Relaxed structures: P4/nmm BaZrN2(001) on Ia-3 Pr2O3(100)

8 cells of BaZrN2(001) on 1 of Pr2O3(100), with [1-10] along [001]; the film is strained by −4.7% and −4.7% in the plane and +6.1% along its normal. The learned potential PET-MAD placed the film on the substrate, for up to three pairs of terminations. DFT then relaxed up to 6 Å on each side of the interface, with the rest of the substrate held and the rest of the film rigid, and the same atoms of each slab alone.

The interface (48 Ba, 96 N, 96 O, 64 Pr and 48 Zr atoms), relaxed in r2SCAN+rVV10:
352
Lattice="11.216 0 0 0 11.216 0 0 0 61.44" pbc="T T F"
Pr 5.839 2.95 6.5
Pr 5.382 8.559 6.509
Pr 2.602 0.275 6.917
Pr 8.618 5.883 6.91
O 6.541 4.845 7.385
O 4.665 10.439 7.422
O 4.043 2.166 7.455
O 7.177 7.777 7.458
O 9.632 4.128 7.748
O 1.582 9.735 7.744
O 6.943 1.715 7.759
O 4.271 7.317 7.754
O 1.372 1.39 8.357
O 9.845 6.992 8.355
O 2.22 5.286 8.721
O 9.009 10.888 8.706
Pr 2.471 8.014 9.149
Pr 8.749 2.4 9.15
Pr 5.653 0.415 9.332
Pr 2.781 3.121 9.303
Pr 5.561 6.02 9.327
Pr 8.438 8.724 9.307
Pr 11.157 5.272 9.371
Pr 0.057 10.881 9.376
O 10.183 1.318 10.639
O 4.562 4.316 10.553
O 1.027 6.928 10.634
O 6.661 9.924 10.556
O 3.987 1.301 10.732
O 7.232 6.907 10.729
O 7.064 1.701 10.781
O 9.479 4.23 10.793
O 4.156 7.311 10.775
O 1.741 9.838 10.795
O 1.382 3.92 11.079
O 9.838 9.532 11.077
Pr 8.433 0.014 11.837
Pr 2.778 5.622 11.831
Pr 5.272 2.804 12.201
Pr 10.88 2.804 12.201
Pr 0.336 8.412 12.201
Pr 5.944 8.412 12.201
Pr 2.804 0 12.537
Pr 8.412 5.608 12.537
O 1.365 1.673 13.428
O 6.973 3.935 13.428
O 9.851 7.281 13.428
O 4.243 9.543 13.428
O 9.543 1.227 13.566
O 3.935 4.381 13.566
O 1.673 6.835 13.566
O 7.281 9.989 13.566
O 4.381 1.365 13.874
O 9.989 4.243 13.874
O 6.835 6.973 13.874
O 1.227 9.851 13.874
Pr 0 0.336 15.005
Pr 2.804 2.804 15.005
Pr 8.412 2.804 15.005
Pr 5.608 5.272 15.005
Pr 0 5.944 15.005
Pr 2.804 8.412 15.005
Pr 8.412 8.412 15.005
Pr 5.608 10.88 15.005
O 6.835 1.365 16.136
O 1.227 4.243 16.136
O 4.381 6.973 16.136
O 9.989 9.851 16.136
O 1.673 1.227 16.444
O 7.281 4.381 16.444
O 9.543 6.835 16.444
O 3.935 9.989 16.444
O 9.851 1.673 16.582
O 4.243 3.935 16.582
O 1.365 7.281 16.582
O 6.973 9.543 16.582
Pr 8.412 0 17.473
Pr 2.804 5.608 17.473
Pr 0.336 2.804 17.809
Pr 5.944 2.804 17.809
Pr 5.272 8.412 17.809
Pr 10.88 8.412 17.809
Pr 2.804 0 18.145
Pr 8.412 5.608 18.145
O 4.243 1.673 19.036
O 9.851 3.935 19.036
O 6.973 7.281 19.036
O 1.365 9.543 19.036
O 7.281 1.227 19.174
O 1.673 4.381 19.174
O 3.935 6.835 19.174
O 9.543 9.989 19.174
O 1.227 1.365 19.482
O 6.835 4.243 19.482
O 9.989 6.973 19.482
O 4.381 9.851 19.482
Pr 5.608 0.336 20.613
Pr 2.804 2.804 20.613
Pr 8.412 2.804 20.613
Pr 0 5.272 20.613
Pr 5.608 5.944 20.613
Pr 2.804 8.412 20.613
Pr 8.412 8.412 20.613
Pr 0 10.88 20.613
O 9.989 1.365 21.744
O 4.381 4.243 21.744
O 1.227 6.973 21.744
O 6.835 9.851 21.744
O 3.935 1.227 22.052
O 9.543 4.381 22.052
O 7.281 6.835 22.052
O 1.673 9.989 22.052
O 6.973 1.673 22.19
O 1.365 3.935 22.19
O 4.243 7.281 22.19
O 9.851 9.543 22.19
Pr 8.412 0 23.081
Pr 2.804 5.608 23.081
Pr 5.242 2.798 23.403
Pr 10.868 2.832 23.424
Pr 0.348 8.443 23.422
Pr 5.971 8.407 23.402
Pr 2.83 0 23.743
Pr 8.382 5.605 23.742
O 6.92 3.959 24.58
O 9.801 7.305 24.643
O 4.291 9.567 24.579
O 1.412 1.698 24.651
O 9.559 1.242 24.756
O 3.913 4.338 24.842
O 1.658 6.854 24.753
O 7.3 9.948 24.84
O 4.434 1.322 25.106
O 6.779 6.93 25.105
O 9.952 4.247 25.151
O 1.259 9.86 25.15
Pr 0.039 0.43 26.134
Pr 11.176 6.036 26.123
Pr 8.177 2.789 26.171
Pr 3.03 8.403 26.171
Pr 2.935 2.726 26.287
Pr 5.657 5.188 26.348
Pr 8.278 8.334 26.28
Pr 5.555 10.794 26.348
O 1.3 4.414 27.189
O 9.919 10.02 27.201
O 6.782 1.254 27.46
O 4.428 6.865 27.457
O 9.693 1.778 27.7
O 7.396 4.391 27.664
O 1.516 7.387 27.694
O 3.812 10.007 27.664
O 9.8 7.075 27.849
O 1.398 1.488 27.871
O 4.164 3.845 27.931
O 7.049 9.448 27.927
Pr 8.379 0.022 28.461
Pr 0.025 3.094 28.526
Pr 2.829 5.633 28.457
Pr 11.164 8.671 28.532
Ba 7.967 3.183 30.015
Ba 3.236 8.793 30.012
Ba 5.491 0.093 30.197
Ba 5.711 5.693 30.195
Ba 3.142 2.734 30.328
Ba 8.054 8.337 30.329
Ba 0.244 0.249 30.744
N 8.348 0.09 30.831
N 2.837 5.696 30.83
Ba 10.981 5.851 30.814
N 0.077 3.017 30.863
N 11.118 8.63 30.869
N 2.919 0.086 31.043
N 5.63 2.856 31.016
N 8.273 5.693 31.044
N 5.566 8.461 31.015
Zr 8.385 0.129 32.879
Zr 0.002 2.97 32.923
Zr 2.814 5.737 32.88
Zr 11.192 8.588 32.925
Zr 2.867 0.102 33.038
Zr 5.629 2.899 33.014
Zr 8.325 5.709 33.038
Zr 5.567 8.507 33.013
N 1.396 1.545 33.713
N 9.831 1.53 33.676
N 4.177 4.319 33.739
N 1.363 7.138 33.669
N 9.8 7.152 33.708
N 7.019 9.927 33.738
N 7.044 1.497 33.826
N 9.82 4.346 33.786
N 1.389 4.364 33.763
N 4.153 7.106 33.827
N 1.377 9.955 33.794
N 9.804 9.973 33.773
N 4.223 1.522 33.892
N 6.99 4.297 33.917
N 6.971 7.13 33.893
N 4.204 9.905 33.914
Zr 5.637 0.104 34.625
Zr 11.202 0.15 34.587
Zr 2.789 2.944 34.588
Zr 8.434 2.903 34.6
Zr 5.559 5.713 34.626
Zr 11.21 5.758 34.586
Zr 2.761 8.511 34.6
Zr 8.406 8.551 34.589
N 5.597 0.122 36.626
N 11.205 0.122 36.626
N 2.793 2.926 36.626
N 8.401 2.926 36.626
N 5.597 5.73 36.626
N 11.205 5.73 36.626
N 2.793 8.534 36.626
N 8.401 8.534 36.626
Ba 2.795 0.125 36.924
Ba 8.403 0.125 36.924
Ba 5.599 2.929 36.924
Ba 11.207 2.929 36.924
Ba 2.795 5.733 36.924
Ba 8.403 5.733 36.924
Ba 5.599 8.537 36.924
Ba 11.207 8.537 36.924
Ba 5.598 0.124 39.533
Ba 11.206 0.124 39.533
Ba 2.794 2.928 39.533
Ba 8.402 2.928 39.533
Ba 5.598 5.732 39.533
Ba 11.206 5.732 39.533
Ba 2.794 8.537 39.533
Ba 8.402 8.537 39.533
N 2.792 0.121 39.831
N 8.4 0.121 39.831
N 5.596 2.925 39.831
N 11.204 2.925 39.831
N 2.792 5.729 39.831
N 8.4 5.729 39.831
N 5.596 8.533 39.831
N 11.204 8.533 39.831
Zr 2.793 0.121 41.851
Zr 8.401 0.121 41.851
Zr 5.597 2.925 41.851
Zr 11.205 2.925 41.851
Zr 2.793 5.729 41.851
Zr 8.401 5.729 41.851
Zr 5.597 8.533 41.851
Zr 11.205 8.533 41.851
N 1.391 1.522 42.663
N 4.195 1.524 42.666
N 6.999 1.522 42.663
N 9.803 1.524 42.666
N 1.391 4.328 42.666
N 4.195 4.327 42.663
N 6.999 4.328 42.666
N 9.803 4.327 42.663
N 1.391 7.13 42.663
N 4.195 7.132 42.666
N 6.999 7.13 42.663
N 9.803 7.132 42.666
N 1.391 9.936 42.666
N 4.195 9.934 42.663
N 6.999 9.936 42.666
N 9.803 9.934 42.663
Zr 5.597 0.122 43.48
Zr 11.205 0.122 43.48
Zr 2.793 2.926 43.48
Zr 8.401 2.926 43.48
Zr 5.597 5.73 43.48
Zr 11.205 5.73 43.48
Zr 2.793 8.534 43.48
Zr 8.401 8.534 43.48
N 5.597 0.122 45.499
N 11.205 0.122 45.499
N 2.793 2.926 45.499
N 8.401 2.926 45.499
N 5.597 5.73 45.499
N 11.205 5.73 45.499
N 2.793 8.534 45.499
N 8.401 8.534 45.499
Ba 2.795 0.125 45.797
Ba 8.403 0.125 45.797
Ba 5.599 2.929 45.797
Ba 11.207 2.929 45.797
Ba 2.795 5.733 45.797
Ba 8.403 5.733 45.797
Ba 5.599 8.537 45.797
Ba 11.207 8.537 45.797
Ba 5.598 0.124 48.407
Ba 11.206 0.124 48.407
Ba 2.794 2.928 48.407
Ba 8.402 2.928 48.407
Ba 5.598 5.732 48.407
Ba 11.206 5.732 48.407
Ba 2.794 8.537 48.407
Ba 8.402 8.537 48.407
N 2.792 0.121 48.705
N 8.4 0.121 48.705
N 5.596 2.925 48.705
N 11.204 2.925 48.705
N 2.792 5.729 48.705
N 8.4 5.729 48.705
N 5.596 8.533 48.705
N 11.204 8.533 48.705
Zr 2.795 0.12 50.727
Zr 8.403 0.12 50.727
Zr 5.599 2.924 50.727
Zr 11.207 2.924 50.727
Zr 2.795 5.728 50.727
Zr 8.403 5.728 50.727
Zr 5.599 8.532 50.727
Zr 11.207 8.532 50.727
N 1.393 1.52 51.523
N 4.197 1.52 51.523
N 7.002 1.52 51.523
N 9.805 1.52 51.523
N 1.393 4.324 51.523
N 4.197 4.324 51.523
N 7.001 4.324 51.523
N 9.806 4.324 51.523
N 1.393 7.128 51.523
N 4.197 7.128 51.523
N 7.002 7.128 51.523
N 9.805 7.128 51.523
N 1.393 9.932 51.523
N 4.197 9.932 51.523
N 7.001 9.932 51.523
N 9.806 9.932 51.523
Zr 5.599 0.119 52.356
Zr 11.207 0.119 52.356
Zr 2.795 2.923 52.356
Zr 8.403 2.923 52.356
Zr 5.599 5.727 52.356
Zr 11.207 5.727 52.356
Zr 2.795 8.531 52.356
Zr 8.403 8.531 52.356
N 5.598 0.113 54.365
N 11.206 0.113 54.365
N 2.794 2.917 54.365
N 8.402 2.917 54.365
N 5.598 5.721 54.365
N 11.206 5.721 54.365
N 2.794 8.525 54.365
N 8.402 8.525 54.365
Ba 2.804 0.126 54.896
Ba 8.412 0.126 54.896
Ba 0 2.93 54.896
Ba 5.608 2.93 54.896
Ba 2.804 5.734 54.896
Ba 8.412 5.734 54.896
Ba 0 8.538 54.896
Ba 5.608 8.538 54.896

The strained slab of P4/nmm BaZrN2(001) alone (48 Ba, 96 N and 48 Zr atoms), relaxed in r2SCAN+rVV10:
192
Lattice="11.216 0 0 0 11.216 0 0 0 38.4" pbc="T T F"
Ba 5.596 0.13 7.079
Ba 11.203 0.134 7.078
Ba 2.793 2.936 7.078
Ba 8.398 2.936 7.079
Ba 5.595 5.741 7.078
Ba 11.204 5.738 7.079
Ba 2.79 8.544 7.079
Ba 8.401 8.543 7.078
N 2.787 0.128 7.486
N 8.395 0.128 7.486
N 5.591 2.932 7.486
N 11.199 2.932 7.486
N 2.787 5.736 7.486
N 8.395 5.736 7.486
N 5.591 8.54 7.486
N 11.199 8.54 7.486
Zr 2.788 0.13 9.502
Zr 8.396 0.13 9.502
Zr 5.592 2.934 9.502
Zr 11.2 2.933 9.502
Zr 2.788 5.738 9.502
Zr 8.396 5.738 9.502
Zr 5.592 8.542 9.502
Zr 11.2 8.542 9.502
N 1.386 1.532 10.324
N 4.19 1.532 10.324
N 6.994 1.532 10.324
N 9.798 1.532 10.324
N 1.386 4.336 10.324
N 4.19 4.336 10.324
N 6.994 4.336 10.324
N 9.798 4.336 10.324
N 1.386 7.14 10.323
N 4.19 7.14 10.324
N 6.994 7.14 10.324
N 9.798 7.14 10.324
N 1.386 9.944 10.324
N 4.19 9.944 10.324
N 6.994 9.944 10.324
N 9.798 9.944 10.324
Zr 5.592 0.13 11.14
Zr 11.2 0.13 11.14
Zr 2.788 2.934 11.14
Zr 8.396 2.934 11.14
Zr 5.592 5.738 11.14
Zr 11.2 5.738 11.14
Zr 2.788 8.542 11.14
Zr 8.396 8.542 11.14
N 5.591 0.129 13.163
N 11.199 0.129 13.163
N 2.787 2.933 13.163
N 8.395 2.933 13.163
N 5.591 5.737 13.163
N 11.199 5.737 13.163
N 2.787 8.541 13.163
N 8.395 8.541 13.163
Ba 2.788 0.132 13.461
Ba 8.396 0.132 13.461
Ba 5.592 2.936 13.461
Ba 11.2 2.936 13.461
Ba 2.788 5.74 13.461
Ba 8.396 5.74 13.461
Ba 5.592 8.544 13.461
Ba 11.2 8.544 13.461
Ba 5.591 0.131 16.071
Ba 11.199 0.131 16.071
Ba 2.787 2.935 16.071
Ba 8.395 2.935 16.071
Ba 5.591 5.739 16.071
Ba 11.199 5.739 16.071
Ba 2.787 8.543 16.071
Ba 8.395 8.543 16.071
N 2.786 0.128 16.368
N 8.394 0.128 16.368
N 5.59 2.932 16.368
N 11.198 2.932 16.368
N 2.786 5.736 16.368
N 8.394 5.736 16.368
N 5.59 8.54 16.368
N 11.198 8.54 16.368
Zr 2.787 0.128 18.389
Zr 8.395 0.128 18.389
Zr 5.591 2.932 18.389
Zr 11.199 2.932 18.389
Zr 2.787 5.736 18.389
Zr 8.395 5.736 18.389
Zr 5.591 8.54 18.389
Zr 11.199 8.54 18.389
N 1.385 1.529 19.201
N 4.189 1.53 19.203
N 6.993 1.529 19.201
N 9.796 1.53 19.203
N 1.385 4.334 19.203
N 4.189 4.333 19.201
N 6.992 4.334 19.203
N 9.797 4.333 19.201
N 1.385 7.137 19.201
N 4.189 7.138 19.203
N 6.993 7.137 19.201
N 9.796 7.138 19.203
N 1.385 9.942 19.203
N 4.189 9.941 19.201
N 6.992 9.942 19.203
N 9.797 9.941 19.201
Zr 5.59 0.129 20.018
Zr 11.198 0.129 20.018
Zr 2.786 2.933 20.018
Zr 8.394 2.933 20.018
Zr 5.59 5.737 20.018
Zr 11.198 5.737 20.018
Zr 2.786 8.541 20.018
Zr 8.394 8.541 20.018
N 5.591 0.129 22.037
N 11.199 0.129 22.037
N 2.787 2.933 22.037
N 8.395 2.933 22.037
N 5.591 5.737 22.037
N 11.199 5.737 22.037
N 2.787 8.541 22.037
N 8.395 8.541 22.037
Ba 2.788 0.132 22.335
Ba 8.396 0.132 22.335
Ba 5.592 2.936 22.335
Ba 11.2 2.936 22.335
Ba 2.788 5.74 22.335
Ba 8.396 5.74 22.335
Ba 5.592 8.544 22.335
Ba 11.2 8.544 22.335
Ba 5.591 0.131 24.945
Ba 11.199 0.131 24.945
Ba 2.787 2.935 24.945
Ba 8.395 2.935 24.945
Ba 5.591 5.739 24.945
Ba 11.199 5.739 24.945
Ba 2.787 8.543 24.945
Ba 8.395 8.543 24.945
N 2.786 0.128 25.242
N 8.394 0.128 25.242
N 5.59 2.932 25.242
N 11.198 2.932 25.242
N 2.786 5.736 25.242
N 8.394 5.736 25.242
N 5.59 8.54 25.242
N 11.198 8.54 25.242
Zr 2.788 0.127 27.265
Zr 8.396 0.127 27.265
Zr 5.592 2.931 27.265
Zr 11.2 2.931 27.265
Zr 2.788 5.735 27.265
Zr 8.396 5.735 27.265
Zr 5.592 8.539 27.265
Zr 11.2 8.539 27.265
N 1.387 1.526 28.061
N 4.191 1.527 28.061
N 6.995 1.526 28.061
N 9.799 1.527 28.061
N 1.387 4.331 28.061
N 4.191 4.33 28.061
N 6.995 4.331 28.061
N 9.799 4.33 28.061
N 1.387 7.134 28.061
N 4.191 7.135 28.061
N 6.995 7.134 28.061
N 9.799 7.135 28.061
N 1.387 9.939 28.061
N 4.191 9.938 28.061
N 6.995 9.939 28.061
N 9.799 9.938 28.061
Zr 5.593 0.126 28.894
Zr 11.201 0.126 28.894
Zr 2.789 2.93 28.894
Zr 8.397 2.93 28.894
Zr 5.593 5.734 28.894
Zr 11.201 5.734 28.894
Zr 2.789 8.538 28.894
Zr 8.397 8.538 28.894
N 5.592 0.119 30.902
N 11.2 0.119 30.902
N 2.788 2.923 30.902
N 8.396 2.923 30.902
N 5.592 5.727 30.902
N 11.2 5.727 30.902
N 2.788 8.531 30.902
N 8.396 8.531 30.902
Ba 2.798 0.133 31.433
Ba 8.406 0.133 31.433
Ba 5.602 2.937 31.433
Ba 11.21 2.937 31.433
Ba 2.798 5.741 31.433
Ba 8.406 5.741 31.433
Ba 5.602 8.545 31.433
Ba 11.21 8.545 31.433

The interface (48 Ba, 96 N, 96 O, 64 Pr and 48 Zr atoms), relaxed in r2SCAN+rVV10:
352
Lattice="11.216 0 0 0 11.216 0 0 0 64" pbc="T T F"
O 1.799 1.524 7.143
Pr 0.659 2.997 8.247
Pr 5.096 8.176 8.347
Pr 2.752 0.167 8.593
Pr 8.448 5.589 8.845
O 6.895 7.386 9.333
O 9.906 3.889 9.366
O 4.202 1.545 9.711
O 1.657 4.301 9.739
O 4.031 6.943 9.657
O 1.453 9.72 9.655
O 4.571 9.81 9.651
O 1.17 1.422 9.943
O 7.137 4.376 10.124
O 9.678 6.871 10.136
O 8.242 0.109 10.491
Pr 5.766 0.36 10.991
Pr 8.566 2.602 11.014
Pr 8.255 8.626 11.035
Pr 11.179 10.902 11.033
Pr 0.035 5.313 11.13
Pr 2.762 8.471 11.103
Pr 2.853 2.781 11.152
Pr 5.607 5.872 11.152
O 4.397 4.262 12.3
O 1.262 7.02 12.258
O 10.134 1.336 12.366
O 6.666 9.855 12.36
O 9.546 4.286 12.522
O 7.302 6.941 12.494
O 4.038 1.174 12.615
O 9.814 9.493 12.594
O 1.587 10.039 12.571
O 7.018 1.764 12.655
O 1.375 3.999 12.733
O 4.249 7.276 12.658
Pr 8.398 0.019 13.542
Pr 2.816 5.629 13.632
Pr 5.272 2.804 13.96
Pr 10.88 2.804 13.96
Pr 0.336 8.412 13.96
Pr 5.944 8.412 13.96
Pr 2.804 0 14.296
Pr 8.412 5.608 14.296
O 1.365 1.673 15.187
O 6.973 3.935 15.187
O 9.851 7.281 15.187
O 4.243 9.543 15.187
O 9.543 1.227 15.325
O 3.935 4.381 15.325
O 1.673 6.835 15.325
O 7.281 9.989 15.325
O 4.381 1.365 15.633
O 9.989 4.243 15.633
O 6.835 6.973 15.633
O 1.227 9.851 15.633
Pr 0 0.336 16.764
Pr 2.804 2.804 16.764
Pr 8.412 2.804 16.764
Pr 5.608 5.272 16.764
Pr 0 5.944 16.764
Pr 2.804 8.412 16.764
Pr 8.412 8.412 16.764
Pr 5.608 10.88 16.764
O 6.835 1.365 17.895
O 1.227 4.243 17.895
O 4.381 6.973 17.895
O 9.989 9.851 17.895
O 1.673 1.227 18.203
O 7.281 4.381 18.203
O 9.543 6.835 18.203
O 3.935 9.989 18.203
O 9.851 1.673 18.341
O 4.243 3.935 18.341
O 1.365 7.281 18.341
O 6.973 9.543 18.341
Pr 8.412 0 19.232
Pr 2.804 5.608 19.232
Pr 0.336 2.804 19.568
Pr 5.944 2.804 19.568
Pr 5.272 8.412 19.568
Pr 10.88 8.412 19.568
Pr 2.804 0 19.904
Pr 8.412 5.608 19.904
O 4.243 1.673 20.795
O 9.851 3.935 20.795
O 6.973 7.281 20.795
O 1.365 9.543 20.795
O 7.281 1.227 20.933
O 1.673 4.381 20.933
O 3.935 6.835 20.933
O 9.543 9.989 20.933
O 1.227 1.365 21.241
O 6.835 4.243 21.241
O 9.989 6.973 21.241
O 4.381 9.851 21.241
Pr 5.608 0.336 22.372
Pr 2.804 2.804 22.372
Pr 8.412 2.804 22.372
Pr 0 5.272 22.372
Pr 5.608 5.944 22.372
Pr 2.804 8.412 22.372
Pr 8.412 8.412 22.372
Pr 0 10.88 22.372
O 9.989 1.365 23.503
O 4.381 4.243 23.503
O 1.227 6.973 23.503
O 6.835 9.851 23.503
O 3.935 1.227 23.811
O 9.543 4.381 23.811
O 7.281 6.835 23.811
O 1.673 9.989 23.811
O 6.973 1.673 23.949
O 1.365 3.935 23.949
O 4.243 7.281 23.949
O 9.851 9.543 23.949
Pr 8.412 0 24.84
Pr 2.804 5.608 24.84
Pr 10.864 2.839 25.141
Pr 5.307 2.781 25.172
Pr 5.966 8.407 25.165
Pr 0.349 8.423 25.259
Pr 8.426 5.63 25.503
Pr 2.817 11.178 25.539
O 1.346 1.667 26.419
O 7.011 3.933 26.412
O 9.831 7.27 26.439
O 4.277 9.528 26.375
O 9.518 1.296 26.509
O 7.283 9.923 26.533
O 3.949 4.389 26.566
O 1.694 6.827 26.567
O 4.362 1.381 26.834
O 10.032 4.287 26.833
O 6.778 6.899 26.841
O 1.278 9.857 26.953
Pr 2.782 2.921 27.815
Pr 11.098 0.443 27.889
Pr 8.486 2.901 28.046
Pr 5.674 5.234 28.015
Pr 0.029 5.954 27.994
Pr 5.589 10.827 28.017
Pr 8.263 8.336 28.094
Pr 3.034 8.416 28.087
O 9.863 9.936 28.665
O 6.884 1.347 28.943
O 1.321 4.298 29.041
O 4.419 6.743 29.215
O 3.816 10.155 29.396
O 9.919 1.73 29.483
O 4.116 3.619 29.598
O 7.141 4.252 29.637
O 9.77 7.03 29.568
O 1.594 7.301 29.631
O 6.985 9.59 29.626
Pr 8.455 0.05 30.282
Pr 2.846 5.504 30.322
Pr 11.09 8.692 30.267
Pr 5.849 2.661 30.592
O 9.934 10.128 31.479
Ba 5.277 10.693 31.864
Ba 5.907 5.919 32.144
Ba 8.767 3.127 32.205
Ba 11.025 5.682 32.165
Ba 2.806 8.512 32.266
Ba 2.682 2.768 32.509
N 7.83 0.557 32.667
N 2.771 5.699 32.714
Ba 8.359 8.516 32.654
N 5.466 3.262 32.778
N 0.181 8.207 32.778
N 2.771 0.063 32.917
Ba 0.022 0.214 32.948
N 5.527 8.463 32.936
N 0.007 3.029 32.962
N 8.44 5.767 32.964
Zr 8.2 0.257 34.693
Zr 5.592 2.975 34.797
Zr 2.794 5.729 34.789
Zr 0.014 8.46 34.786
Zr 2.805 0.09 34.917
Zr 5.545 8.546 34.933
Zr 11.182 2.995 34.951
Zr 8.406 5.747 34.959
N 9.74 9.977 35.291
N 9.731 1.527 35.573
N 4.18 1.556 35.631
N 6.969 10 35.644
N 1.345 1.509 35.719
N 6.946 1.574 35.741
N 4.187 4.332 35.655
N 6.977 4.343 35.709
N 1.417 4.355 35.712
N 1.406 7.111 35.664
N 4.158 7.121 35.702
N 1.324 9.919 35.685
N 9.794 4.359 35.809
N 7 7.186 35.755
N 9.812 7.183 35.75
N 4.162 9.935 35.799
Zr 11.119 0.11 36.451
Zr 5.569 0.162 36.505
Zr 2.79 2.935 36.497
Zr 8.369 2.932 36.51
Zr 5.57 5.739 36.502
Zr 0.005 5.762 36.521
Zr 2.749 8.521 36.513
Zr 8.404 8.62 36.464
N 5.571 0.141 38.519
N 11.179 0.141 38.519
N 2.767 2.945 38.519
N 8.375 2.945 38.519
N 5.571 5.749 38.519
N 11.179 5.749 38.519
N 2.767 8.553 38.519
N 8.375 8.553 38.519
Ba 2.768 0.143 38.816
Ba 8.377 0.143 38.816
Ba 5.572 2.947 38.816
Ba 11.181 2.947 38.816
Ba 2.768 5.751 38.816
Ba 8.377 5.751 38.816
Ba 5.572 8.555 38.816
Ba 11.181 8.555 38.816
Ba 5.571 0.143 41.426
Ba 11.179 0.143 41.426
Ba 2.767 2.947 41.426
Ba 8.375 2.947 41.426
Ba 5.571 5.751 41.426
Ba 11.179 5.751 41.426
Ba 2.767 8.555 41.426
Ba 8.375 8.555 41.426
N 2.766 0.139 41.724
N 8.374 0.139 41.724
N 5.57 2.943 41.724
N 11.178 2.943 41.724
N 2.766 5.747 41.724
N 8.374 5.747 41.724
N 5.57 8.551 41.724
N 11.178 8.551 41.724
Zr 2.767 0.14 43.744
Zr 8.375 0.14 43.744
Zr 5.571 2.944 43.744
Zr 11.179 2.944 43.744
Zr 2.767 5.748 43.744
Zr 8.375 5.748 43.744
Zr 5.571 8.552 43.744
Zr 11.179 8.552 43.744
N 1.365 1.541 44.556
N 4.169 1.542 44.559
N 6.973 1.541 44.556
N 9.777 1.542 44.559
N 1.365 4.346 44.559
N 4.169 4.345 44.556
N 6.973 4.346 44.559
N 9.777 4.345 44.556
N 1.365 7.149 44.556
N 6.973 7.149 44.556
N 4.169 7.15 44.559
N 9.777 7.15 44.559
N 1.365 9.954 44.559
N 4.169 9.953 44.556
N 6.973 9.954 44.559
N 9.777 9.953 44.556
Zr 5.57 0.141 45.373
Zr 11.178 0.141 45.373
Zr 2.766 2.945 45.373
Zr 8.374 2.945 45.373
Zr 5.57 5.749 45.373
Zr 11.178 5.749 45.373
Zr 2.766 8.553 45.373
Zr 8.374 8.553 45.373
N 5.571 0.141 47.392
N 11.179 0.141 47.392
N 2.767 2.945 47.392
N 8.375 2.945 47.392
N 5.571 5.749 47.392
N 11.179 5.749 47.392
N 2.767 8.553 47.392
N 8.375 8.553 47.392
Ba 2.768 0.143 47.69
Ba 8.377 0.143 47.69
Ba 5.572 2.947 47.69
Ba 11.181 2.947 47.69
Ba 2.768 5.751 47.69
Ba 8.377 5.751 47.69
Ba 5.572 8.555 47.69
Ba 11.181 8.555 47.69
Ba 5.571 0.143 50.3
Ba 11.179 0.143 50.3
Ba 2.767 2.947 50.3
Ba 8.375 2.947 50.3
Ba 5.571 5.751 50.3
Ba 11.179 5.751 50.3
Ba 2.767 8.555 50.3
Ba 8.375 8.555 50.3
N 2.766 0.139 50.597
N 8.374 0.139 50.597
N 5.57 2.943 50.597
N 11.178 2.943 50.597
N 2.766 5.747 50.597
N 8.374 5.747 50.597
N 5.57 8.551 50.597
N 11.178 8.551 50.597
Zr 2.768 0.139 52.62
Zr 8.377 0.139 52.62
Zr 5.572 2.942 52.62
Zr 11.181 2.942 52.62
Zr 2.768 5.746 52.62
Zr 8.377 5.746 52.62
Zr 5.572 8.55 52.62
Zr 11.181 8.55 52.62
N 1.367 1.538 53.416
N 4.171 1.538 53.416
N 6.975 1.538 53.416
N 9.779 1.538 53.416
N 1.367 4.342 53.416
N 4.171 4.342 53.416
N 6.975 4.342 53.416
N 9.779 4.342 53.416
N 1.367 7.146 53.416
N 4.171 7.146 53.416
N 6.975 7.146 53.416
N 9.779 7.146 53.416
N 1.367 9.95 53.416
N 4.171 9.95 53.416
N 6.975 9.95 53.416
N 9.779 9.95 53.416
Zr 5.573 0.138 54.249
Zr 11.181 0.138 54.249
Zr 2.769 2.942 54.249
Zr 8.377 2.942 54.249
Zr 5.573 5.746 54.249
Zr 11.181 5.746 54.249
Zr 2.769 8.55 54.249
Zr 8.377 8.55 54.249
N 5.572 0.131 56.258
N 11.18 0.131 56.258
N 2.768 2.935 56.258
N 8.376 2.935 56.258
N 5.572 5.739 56.258
N 11.18 5.739 56.258
N 2.768 8.543 56.258
N 8.376 8.543 56.258
Ba 2.778 0.145 56.789
Ba 8.386 0.145 56.789
Ba 5.582 2.949 56.789
Ba 11.19 2.949 56.789
Ba 2.778 5.753 56.789
Ba 8.386 5.753 56.789
Ba 5.582 8.557 56.789
Ba 11.19 8.557 56.789
